Relaxed structures: Pm-3m NdZn(100) on Fm-3m MgS(100)

1 cell of NdZn(100) on 1 of MgS(100), with [001] along [011]; the film is strained by +0.3% and +0.3% in the plane and −0.4% along its normal. The learned potential PET-MAD placed the film on the substrate, for up to three pairs of terminations. DFT then relaxed up to 6 Å on each side of the interface, with the rest of the substrate held and the rest of the film rigid, and the same atoms of each slab alone.

The interface (7 Mg, 4 Nd, 7 S and 4 Zn atoms), relaxed in r2SCAN+rVV10:
22
Lattice="3.6629 0 0 0 3.6629 0 0 0 44.8" pbc="T T F"
S 1.83 1.828 6.589
Mg 3.66 3.662 6.772
Mg 1.831 1.831 9.2
S 3.662 3.66 9.28
Mg 0 0 11.844
S 1.831 1.831 11.844
S 0 0 14.434
Mg 1.831 1.831 14.434
Mg 0 0 17.024
S 1.831 1.831 17.024
Mg 1.834 1.83 19.625
S 0.003 3.661 19.64
S 1.835 1.827 22.214
Mg 0.004 3.658 22.294
Nd 1.835 1.826 25.046
Zn 0.004 3.657 26.732
Nd 1.835 1.826 28.658
Zn 0.004 3.657 30.508
Nd 1.836 1.825 32.326
Zn 0.009 3.655 34.24
Nd 1.84 1.818 36.141
Zn 0.011 3.65 37.88

The slab of Fm-3m MgS(100) alone (7 Mg and 7 S atoms), relaxed in r2SCAN+rVV10:
14
Lattice="3.6629 0 0 0 3.6629 0 0 0 28.8" pbc="T T F"
S 1.83 1.828 6.556
Mg 3.66 3.662 6.739
Mg 1.831 1.831 9.167
S 3.662 3.66 9.247
Mg 0 0 11.811
S 1.831 1.831 11.811
S 0 0 14.401
Mg 1.831 1.831 14.401
Mg 0 0 16.991
S 1.831 1.831 16.991
S 0.003 0.003 19.571
Mg 1.834 1.835 19.635
Mg 0.004 0.006 22.076
S 1.836 1.837 22.265

The strained slab of Pm-3m NdZn(100) alone (4 Nd and 4 Zn atoms), relaxed in r2SCAN+rVV10:
8
Lattice="3.6629 0 0 0 3.6629 0 0 0 26.88" pbc="T T F"
Nd 1.839 1.815 7.114
Zn 0.007 3.647 8.746
Nd 1.837 1.817 10.703
Zn 0.004 3.65 12.535
Nd 1.835 1.818 14.353
Zn 0.009 3.648 16.267
Nd 1.839 1.811 18.168
Zn 0.011 3.643 19.907

The interface (7 Mg, 4 Nd, 7 S and 4 Zn atoms), relaxed in r2SCAN+rVV10:
22
Lattice="3.6629 0 0 0 3.6629 0 0 0 44.8" pbc="T T F"
S 1.83 1.828 6.769
Mg 3.66 3.662 6.952
Mg 1.831 1.831 9.38
S 3.662 3.66 9.46
Mg 0 0 12.024
S 1.831 1.831 12.024
S 0 0 14.614
Mg 1.831 1.831 14.614
Mg 0 0 17.204
S 1.831 1.831 17.204
S 3.662 0 19.82
Mg 1.83 1.832 19.795
S 1.83 1.83 22.384
Mg 3.661 3.661 22.49
Zn 1.821 1.871 24.862
Nd 3.653 0.035 26.768
Zn 1.82 1.869 28.641
Nd 3.651 0.037 30.444
Zn 1.82 1.868 32.262
Nd 3.65 0.035 34.129
Zn 1.824 1.863 36.106
Nd 3.655 0.029 37.834

The strained slab of Pm-3m NdZn(100) alone (4 Nd and 4 Zn atoms), relaxed in r2SCAN+rVV10:
8
Lattice="3.6629 0 0 0 3.6629 0 0 0 26.88" pbc="T T F"
Zn 1.814 1.891 7.034
Nd 3.644 0.059 8.761
Zn 1.812 1.894 10.638
Nd 3.641 0.064 12.523
Zn 1.809 1.896 14.341
Nd 3.639 0.062 16.208
Zn 1.814 1.891 18.184
Nd 3.644 0.056 19.912
